Relaxed structures: F-43m ZnTe(110) on Pn-3m Cu2O(110)

1 cell of ZnTe(110) on 1 of Cu2O(110), with [1-10] along [001]; the film is strained by −1.5% and −1.5% in the plane and +1.2% along its normal. The learned potential PET-MAD placed the film on the substrate, for up to three pairs of terminations. DFT then relaxed up to 6 Å on each side of the interface, with the rest of the substrate held and the rest of the film rigid, and the same atoms of each slab alone.

The strained slab of F-43m ZnTe(110) alone (9 Te and 9 Zn atoms), relaxed in r2SCAN+rVV10:
18
Lattice="4.2398 0 0 0 5.996 0 0 0 32" pbc="T T F"
Te 2.924 5.504 7.094
Zn 0.804 4.279 7.843
Zn 2.932 0.784 9.389
Te 0.811 2.326 9.517
Te 2.933 5.35 11.629
Zn 0.814 3.818 11.681
Zn 2.935 0.805 13.824
Te 0.814 2.33 13.824
Zn 0.815 3.803 16.001
Te 2.934 5.329 16.001
Zn 2.935 0.805 18.178
Te 0.814 2.33 18.178
Zn 0.814 3.815 20.32
Te 2.933 5.347 20.37
Te 0.81 2.321 22.483
Zn 2.932 0.779 22.613
Zn 0.804 4.271 24.157
Te 2.925 5.499 24.906
